Relaxed structures from a DFT study of interstitial H in amorphous In-Zn oxide (In:Zn = 1:3)

They can include metastable forms and reference structures, such as a clean host or a free molecule. Learned potentials proposed many of the starting structures, and made any amorphous part.

A periodic cell (HIn18O81Zn54, charge -1), relaxed in HSE06:
154
Lattice="12.3602 0 0 0 12.3602 0 0 0 12.3602" pbc="T T T"
O 11.136 9.949 0.095
O 5.002 6.939 0.383
O 1.089 7.94 0.421
Zn 0.683 9.89 0.55
Zn 3.576 1.49 0.597
O 2.857 4.867 0.719
O 11.479 3.272 0.936
In 1.167 3.598 0.868
O 6.816 4.283 0.861
O 6.554 0.817 0.992
O 1.603 1.46 1.043
Zn 8.812 3.968 1
Zn 11.567 7.06 1.016
O 3.866 11.839 1.03
Zn 2.03 6.502 1.346
Zn 4.064 8.54 1.35
Zn 8.407 0.215 1.355
O 9.68 5.615 1.489
O 8.802 8.588 1.468
O 10.343 12.175 1.527
Zn 10.886 1.647 1.79
Zn 6.318 2.597 1.784
Zn 5.976 5.857 1.764
O 8.904 2.214 1.872
Zn 10.344 9.901 1.89
Zn 2.163 12.028 1.946
O 0.307 5.612 1.953
O 4.432 2.293 2.052
Zn 3.654 3.971 2.386
Zn 11.033 4.565 2.399
O 1.117 10.49 2.368
In 5.469 11.963 2.374
In 7.13 9.183 2.503
Zn 8.957 6.895 2.639
O 11.462 8.242 2.565
O 5.116 9.722 2.557
O 7.497 11.282 2.608
O 2.86 7.66 2.683
O 1.822 3.645 2.937
O 6.994 7.075 2.914
Zn 1.065 8.579 2.917
O 4.808 5.168 3.309
O 11.826 1.693 3.558
Zn 1.407 1.949 3.678
O 2.342 0.287 3.782
Zn 1.186 5.282 3.775
O 10.097 10.475 3.788
O 6.638 2.343 3.86
In 8.647 2.484 3.916
O 10.012 3.96 3.984
Zn 11.013 12.255 3.988
Zn 3.931 6.666 4.205
Zn 1.455 10.89 4.402
Zn 8.311 11.193 4.459
O 5.202 12.083 4.491
O 9.315 0.696 4.643
Zn 5.654 3.923 4.612
O 9.434 7.097 4.556
In 10.841 8.687 4.582
O 7.194 9.342 4.632
O 0.529 8.979 4.812
In 5.116 9.88 4.902
Zn 11.598 3.032 5.014
O 12.123 4.919 5.027
Zn 3.607 0.9 5.081
O 2.223 6.223 5.121
In 7.196 7.245 5.139
O 7.043 5.133 5.225
Zn 10.261 5.476 5.2
O 3.002 9.865 5.185
O 5.085 7.703 5.433
O 0.029 11.87 5.397
Zn 2.056 8.098 5.607
O 1.68 2.59 5.718
O 4.617 2.562 5.7
In 6.364 1.109 5.777
O 7.538 11.695 6.237
O 10.203 9.273 6.526
Zn 9.505 1.181 6.558
O 7.894 2.438 6.554
Zn 0.63 5.63 6.559
In 0.784 0.993 6.669
Zn 11.591 10.659 6.712
O 2.843 0.169 6.766
O 11.251 2.259 6.766
In 3.131 3.562 6.936
In 7.909 4.753 6.998
O 9.928 5.043 7.084
O 5.019 9.993 7.103
O 7.952 7.053 7.207
O 12.03 7.159 7.156
In 2.964 10.454 7.246
Zn 8.873 10.526 7.245
O 4.225 5.281 7.434
Zn 10.094 7.387 7.367
Zn 4.809 8.003 7.398
O 10.226 11.945 7.436
O 2.722 8.09 7.553
O 0.883 10.294 7.667
O 5.824 0.744 7.903
Zn 6.337 11.188 7.889
O 1.543 4.753 7.99
Zn 0.732 8.357 8.104
Zn 10.621 3.548 8.159
Zn 3.915 0.615 8.406
Zn 2.835 6.269 8.378
Zn 7.249 2.159 8.494
O 0.512 0.777 8.715
O 7.023 4.227 8.732
O 7.721 10.057 8.729
O 3.302 2.464 8.758
Zn 5.472 5.431 8.856
O 9.383 2 8.977
In 10.825 0.509 9.185
O 5.568 7.421 9.154
In 7.684 7.908 9.17
O 9.843 7.838 9.266
O 3.103 11.296 9.258
In 0.994 11.071 9.646
Zn 1.665 2.126 9.791
O 11.239 4.584 9.75
Zn 0.877 4.96 9.857
O 0.725 8.847 9.982
O 11.235 10.972 9.983
Zn 4.649 2.756 10.198
Zn 10.033 5.99 10.256
O 2.425 6.266 10.32
O 6.754 2.202 10.449
O 5.086 4.576 10.618
In 11.076 8.927 10.602
H 1.994 0.86 10.738
O 8.109 6.179 10.718
Zn 7.561 10.648 10.671
O 5.748 11.271 10.737
Zn 8.699 1.656 10.884
In 7.197 4.312 10.999
O 0.955 3.448 11.075
Zn 2.112 8.05 11.1
O 4.191 1.201 11.198
O 11.299 1.166 11.214
Zn 5.444 8.17 11.174
O 7.33 8.747 11.174
Zn 11.136 3.236 11.292
In 3.758 11.181 11.32
O 8.625 12.143 11.422
Zn 6.1 0.644 11.481
O 9.111 3.442 11.498
Zn 3.87 5.653 11.633
O 10.601 7.213 11.727
O 3.746 9.066 11.725
O 1.532 11.18 11.712
Zn 0.756 0.745 11.832
Zn 10.522 11.746 11.936
Zn 8.639 7.576 12.139

A periodic cell (HIn18O81Zn54, charge -1), relaxed in r2SCAN:
154
Lattice="12.3602 0 0 0 12.3602 0 0 0 12.3602" pbc="T T T"
O 11.221 9.963 0.067
O 5.046 6.786 0.239
O 1.057 7.76 0.299
Zn 0.782 9.771 0.395
Zn 3.503 1.497 0.608
O 2.886 4.811 0.703
O 11.45 3.274 0.932
In 1.158 3.607 0.931
O 6.841 4.298 0.892
O 6.601 0.846 1.032
Zn 11.595 6.908 0.959
O 3.844 11.917 1.022
O 1.525 1.451 1.053
Zn 8.837 3.97 1.053
Zn 2.121 6.49 1.324
O 10.283 12.268 1.333
O 8.722 8.546 1.379
O 9.749 5.601 1.515
Zn 3.631 9.049 1.538
Zn 8.415 0.295 1.558
Zn 5.923 5.907 1.733
Zn 10.35 9.584 1.727
Zn 6.353 2.64 1.82
Zn 10.868 1.685 1.872
O 1.946 10 1.915
O 4.457 2.239 2.032
O 8.917 2.262 2.014
O 0.341 5.527 1.958
Zn 1.973 11.96 1.967
H 11.635 11.626 2.064
Zn 3.714 3.955 2.363
In 5.413 12.066 2.418
Zn 11.054 4.519 2.508
O 11.524 8.166 2.482
In 7.091 9.208 2.492
Zn 8.916 6.844 2.628
O 5.089 9.828 2.615
O 2.852 7.57 2.738
O 7.501 11.316 2.679
O 12.34 11.587 2.751
O 6.968 7.1 2.897
Zn 1.036 8.579 2.939
O 1.915 3.649 2.994
O 4.825 5.172 3.306
O 11.861 1.992 3.598
Zn 1.453 1.966 3.739
O 2.352 0.263 3.78
O 6.647 2.32 3.846
Zn 1.243 5.307 3.777
Zn 11.293 0.157 4.13
In 8.672 2.522 4.094
O 10.003 4.042 4.099
Zn 3.92 6.67 4.213
In 10.565 9.071 4.366
O 9.418 7.183 4.518
Zn 1.44 10.955 4.5
Zn 8.309 11.183 4.496
O 5.203 12.101 4.548
O 9.458 0.581 4.566
Zn 5.664 3.933 4.59
O 7.204 9.379 4.642
O 0.408 9.158 4.753
In 5.085 9.873 4.89
O 12.161 5.004 5.047
Zn 3.605 0.897 5.089
In 7.21 7.247 5.121
Zn 11.657 3.142 5.181
O 7.066 5.115 5.199
Zn 10.327 5.639 5.196
O 2.207 6.276 5.174
O 2.96 9.856 5.196
O 5.097 7.7 5.412
Zn 1.91 8.15 5.57
O 0.122 11.991 5.586
O 4.63 2.566 5.676
In 6.361 1.147 5.768
O 1.687 2.611 5.75
O 7.637 11.778 6.263
O 8.029 2.439 6.39
Zn 9.528 1.093 6.533
O 10.212 9.285 6.509
Zn 0.689 5.669 6.588
Zn 11.645 10.602 6.674
O 2.9 0.149 6.784
In 0.903 1.065 6.876
O 11.312 2.231 6.892
In 3.175 3.588 6.925
In 7.969 4.761 6.973
O 9.999 5.073 7.093
O 5.051 9.98 7.091
O 7.979 7.033 7.177
O 12.074 7.164 7.236
Zn 10.134 7.415 7.32
In 2.991 10.406 7.282
Zn 8.929 10.518 7.29
O 4.266 5.321 7.373
Zn 4.823 7.938 7.362
O 10.292 11.932 7.45
O 2.73 8.101 7.546
O 0.894 10.274 7.688
Zn 6.373 11.196 7.803
O 5.907 0.772 7.902
O 1.582 4.728 7.992
Zn 10.637 3.579 8.189
Zn 0.786 8.335 8.175
Zn 3.996 0.576 8.388
Zn 2.866 6.272 8.355
Zn 7.294 2.141 8.515
O 3.392 2.431 8.696
O 7.059 4.15 8.696
O 7.694 10.021 8.673
Zn 5.484 5.361 8.831
O 0.677 0.806 8.975
O 9.333 2.018 8.951
O 5.541 7.359 9.111
In 7.636 7.861 9.134
In 10.873 0.569 9.152
O 9.825 7.828 9.228
O 3.107 11.298 9.264
In 0.974 11.046 9.652
O 11.275 4.567 9.795
Zn 0.947 4.825 9.858
Zn 1.97 2.019 10.014
O 0.764 8.874 10.045
O 11.175 10.981 9.981
Zn 4.713 2.61 10.202
Zn 10.045 5.992 10.209
O 2.444 6.194 10.28
O 6.669 2.161 10.503
O 5.074 4.473 10.56
In 11.064 8.898 10.569
Zn 7.472 10.602 10.565
O 8.106 6.155 10.67
O 5.689 11.393 10.692
Zn 8.77 1.672 10.879
In 7.159 4.307 11.041
O 3.544 1.276 11.068
O 1.006 3.299 11.103
Zn 2.185 7.96 11.082
O 7.261 8.744 11.132
O 11.182 1.217 11.172
O 8.517 12.139 11.243
Zn 11.127 3.275 11.324
Zn 5.393 8.161 11.292
In 3.712 11.254 11.334
Zn 6.396 0.538 11.544
O 9.078 3.437 11.531
Zn 3.885 5.573 11.588
O 10.553 7.204 11.716
O 1.441 11.409 11.675
O 3.699 9.123 11.771
Zn 10.374 11.676 11.827
Zn 0.476 0.746 12.011
Zn 8.565 7.524 12.08

A periodic cell (HIn18O81Zn54, charge -1), relaxed in HSE06:
154
Lattice="12.3602 0 0 0 12.3602 0 0 0 12.3602" pbc="T T T"
O 11.2 9.979 0.057
O 5.048 6.776 0.236
O 1.047 7.781 0.3
Zn 0.765 9.789 0.396
Zn 3.501 1.484 0.615
O 2.857 4.823 0.691
O 11.458 3.28 0.927
In 1.154 3.606 0.929
O 6.844 4.294 0.878
O 1.523 1.459 1.045
Zn 8.83 3.978 1.042
Zn 11.587 6.921 0.967
O 3.845 11.91 1.035
O 6.596 0.83 1.053
Zn 2.094 6.497 1.325
O 10.276 12.291 1.322
O 8.7 8.552 1.381
O 9.743 5.604 1.526
Zn 8.413 0.301 1.591
Zn 3.609 9.062 1.551
Zn 5.931 5.903 1.735
Zn 10.33 9.594 1.719
Zn 6.354 2.633 1.822
Zn 10.856 1.704 1.88
O 1.929 10.015 1.919
O 4.459 2.283 1.998
O 8.909 2.276 2.024
O 0.333 5.535 1.961
Zn 1.96 11.973 1.98
H 11.604 11.675 2.051
Zn 3.699 3.977 2.347
In 5.424 12.025 2.41
Zn 11.05 4.524 2.504
O 11.497 8.185 2.486
In 7.092 9.193 2.518
Zn 8.932 6.861 2.639
O 5.096 9.814 2.617
O 2.83 7.575 2.737
O 7.499 11.294 2.678
O 12.317 11.594 2.723
O 6.978 7.092 2.905
Zn 1.011 8.597 2.934
O 1.905 3.656 2.983
O 4.822 5.169 3.309
O 11.861 1.996 3.601
O 2.342 0.273 3.788
Zn 1.451 1.983 3.753
Zn 1.23 5.301 3.786
O 6.659 2.331 3.856
Zn 11.307 0.156 4.133
In 8.672 2.524 4.096
O 9.996 4.037 4.1
Zn 3.912 6.67 4.206
In 10.554 9.083 4.377
O 9.424 7.186 4.533
Zn 1.446 10.962 4.516
Zn 8.354 11.161 4.476
O 5.206 12.096 4.531
O 9.469 0.608 4.56
Zn 5.668 3.935 4.598
O 7.18 9.361 4.649
O 0.402 9.167 4.754
In 5.081 9.864 4.888
Zn 3.609 0.885 5.097
O 12.156 4.991 5.055
In 7.209 7.245 5.125
Zn 11.627 3.138 5.181
O 7.058 5.126 5.226
Zn 10.322 5.63 5.203
O 2.195 6.289 5.168
O 2.965 9.858 5.206
O 5.097 7.698 5.405
Zn 1.907 8.159 5.569
O 0.127 11.996 5.597
O 4.644 2.553 5.684
In 6.371 1.138 5.75
O 1.725 2.592 5.766
O 7.654 11.771 6.232
O 8.019 2.425 6.396
Zn 9.533 1.089 6.529
O 10.23 9.286 6.521
Zn 0.694 5.665 6.587
Zn 11.657 10.606 6.684
O 2.896 0.132 6.788
In 0.909 1.065 6.874
O 11.329 2.227 6.894
In 3.194 3.566 6.94
In 7.967 4.779 6.984
O 9.986 5.054 7.091
O 5.039 9.981 7.075
O 7.983 7.037 7.181
O 12.081 7.15 7.263
Zn 10.145 7.438 7.341
In 2.992 10.402 7.287
Zn 8.945 10.519 7.296
O 4.265 5.292 7.385
Zn 4.82 7.944 7.354
O 2.732 8.094 7.55
O 10.299 11.935 7.457
O 0.907 10.268 7.694
Zn 6.391 11.18 7.744
O 5.916 0.752 7.878
O 1.59 4.715 7.99
Zn 10.632 3.574 8.191
Zn 0.798 8.334 8.182
Zn 4.007 0.56 8.379
Zn 2.87 6.256 8.354
Zn 7.299 2.141 8.489
O 3.414 2.415 8.697
O 7.066 4.147 8.689
O 7.689 10.015 8.659
Zn 5.494 5.36 8.834
O 9.356 2.005 8.941
O 0.686 0.797 8.963
In 10.892 0.561 9.146
O 5.556 7.352 9.087
In 7.635 7.859 9.132
O 9.819 7.846 9.247
O 3.11 11.284 9.269
In 0.981 11.042 9.649
O 11.275 4.57 9.801
Zn 0.949 4.817 9.855
Zn 1.99 2.014 10.008
O 0.753 8.88 10.05
O 11.192 10.981 9.972
Zn 4.728 2.601 10.208
Zn 10.047 6.001 10.222
O 2.447 6.197 10.281
O 6.682 2.152 10.491
Zn 7.447 10.6 10.542
O 5.091 4.465 10.562
In 11.067 8.908 10.574
O 8.104 6.146 10.664
O 5.68 11.384 10.746
Zn 8.773 1.675 10.848
In 7.166 4.302 11.036
O 3.555 1.269 11.069
O 1.015 3.286 11.099
Zn 2.176 7.961 11.083
O 7.257 8.737 11.115
O 11.186 1.21 11.158
O 8.505 12.139 11.22
Zn 11.127 3.267 11.32
Zn 5.393 8.169 11.316
In 3.707 11.255 11.343
O 9.075 3.434 11.525
Zn 6.421 0.537 11.555
Zn 3.891 5.558 11.587
O 10.548 7.225 11.719
O 1.443 11.414 11.662
O 3.694 9.128 11.777
Zn 10.353 11.69 11.819
Zn 0.48 0.748 12.006
Zn 8.563 7.535 12.07

A periodic cell (In18O81Zn54), relaxed in r2SCAN:
153
Lattice="12.3602 0 0 0 12.3602 0 0 0 12.3602" pbc="T T T"
O 11.215 9.969 0.085
O 5.056 6.761 0.217
O 1.106 7.883 0.373
Zn 0.765 9.874 0.416
Zn 3.601 1.541 0.502
O 2.894 4.826 0.709
O 11.496 3.266 0.931
In 1.191 3.599 0.883
O 6.846 4.297 0.867
O 3.966 11.915 0.946
O 6.625 0.883 0.997
O 1.589 1.423 1.02
Zn 8.836 3.974 1.023
Zn 11.619 7.043 0.999
Zn 2.166 6.516 1.308
O 8.812 8.643 1.444
O 10.366 12.198 1.437
Zn 8.458 0.294 1.5
O 9.724 5.617 1.488
Zn 3.572 9.199 1.563
Zn 5.946 5.904 1.711
Zn 6.333 2.658 1.785
Zn 10.903 1.661 1.851
O 8.957 2.248 1.945
O 0.358 5.605 1.948
Zn 10.354 9.933 1.855
Zn 2.24 12.076 1.898
O 4.436 2.241 2.003
O 1.778 10.213 2.053
Zn 3.693 3.948 2.388
Zn 11.072 4.577 2.419
In 5.489 12.09 2.411
O 11.503 8.289 2.526
In 7.087 9.22 2.45
Zn 8.952 6.913 2.586
O 5.089 9.868 2.624
O 7.513 11.33 2.63
O 2.88 7.663 2.695
O 6.994 7.105 2.856
Zn 1.068 8.54 2.902
O 1.866 3.613 2.952
O 4.831 5.172 3.283
O 11.863 1.684 3.584
Zn 1.434 1.932 3.713
O 2.348 0.234 3.75
O 6.628 2.344 3.811
Zn 1.237 5.285 3.754
O 10.166 10.535 3.758
In 8.637 2.575 4.007
O 10.095 3.967 4.018
Zn 11.053 12.294 4.094
Zn 3.962 6.697 4.162
O 9.473 7.095 4.504
Zn 1.56 10.917 4.513
Zn 8.354 11.19 4.46
O 5.203 12.13 4.527
O 9.336 0.727 4.642
Zn 5.67 3.947 4.595
In 10.858 8.709 4.554
O 7.256 9.352 4.592
O 0.569 9.092 4.754
In 5.177 9.901 4.914
O 12.196 4.903 5.04
Zn 3.604 0.93 5.072
Zn 11.663 3.022 5.065
O 2.257 6.224 5.114
In 7.241 7.24 5.091
O 7.127 5.102 5.157
Zn 10.343 5.513 5.197
O 3.055 9.83 5.191
O 5.133 7.695 5.395
O 0.099 11.907 5.449
Zn 2.06 8.094 5.565
O 1.724 2.543 5.707
O 4.641 2.578 5.662
In 6.396 1.12 5.756
O 7.581 11.691 6.232
O 7.956 2.466 6.48
O 10.221 9.28 6.505
Zn 9.537 1.186 6.56
Zn 0.682 5.645 6.564
O 2.874 0.103 6.726
Zn 11.621 10.641 6.688
In 0.868 0.995 6.791
O 11.339 2.23 6.845
In 3.168 3.6 6.887
In 7.956 4.771 6.982
O 9.998 5.048 7.085
O 12.052 7.199 7.058
O 5.085 9.955 7.11
O 7.997 7.037 7.173
Zn 8.906 10.526 7.237
Zn 10.109 7.379 7.345
In 3.017 10.368 7.272
O 4.267 5.327 7.375
Zn 4.869 7.918 7.352
O 10.279 11.953 7.423
O 2.735 8.082 7.535
O 0.897 10.266 7.645
O 5.897 0.756 7.883
Zn 6.377 11.185 7.873
O 1.582 4.745 7.98
Zn 0.747 8.321 8.104
Zn 10.676 3.573 8.176
Zn 3.984 0.575 8.304
Zn 2.874 6.273 8.375
Zn 7.294 2.166 8.48
O 3.396 2.428 8.644
O 7.074 4.195 8.725
O 7.746 10.016 8.699
Zn 5.481 5.375 8.837
O 0.681 0.78 8.917
O 9.384 2.02 8.939
O 5.57 7.363 9.111
In 10.887 0.546 9.153
O 9.855 7.804 9.246
In 7.66 7.86 9.169
O 3.118 11.287 9.222
In 0.989 11.019 9.617
O 11.296 4.57 9.796
Zn 1.973 2.001 9.94
Zn 0.955 4.823 9.857
O 0.763 8.833 9.989
O 11.204 10.973 9.971
Zn 4.741 2.598 10.12
Zn 10.056 5.979 10.269
O 2.431 6.207 10.301
O 6.696 2.158 10.462
O 5.071 4.452 10.55
In 11.078 8.909 10.584
Zn 7.539 10.613 10.586
O 5.742 11.4 10.618
O 8.128 6.19 10.722
Zn 8.77 1.688 10.85
O 3.567 1.257 10.998
In 7.168 4.332 11.023
O 1.037 3.268 11.075
Zn 2.173 7.987 11.093
O 11.219 1.199 11.185
O 7.282 8.768 11.185
Zn 11.136 3.258 11.314
In 3.763 11.255 11.258
O 8.56 12.159 11.305
Zn 5.418 8.188 11.36
Zn 6.411 0.541 11.517
O 9.099 3.454 11.501
Zn 3.893 5.563 11.571
O 1.489 11.399 11.638
O 10.593 7.22 11.742
O 3.697 9.156 11.818
Zn 10.43 11.701 11.87
Zn 0.535 0.739 11.972
Zn 8.625 7.593 12.135
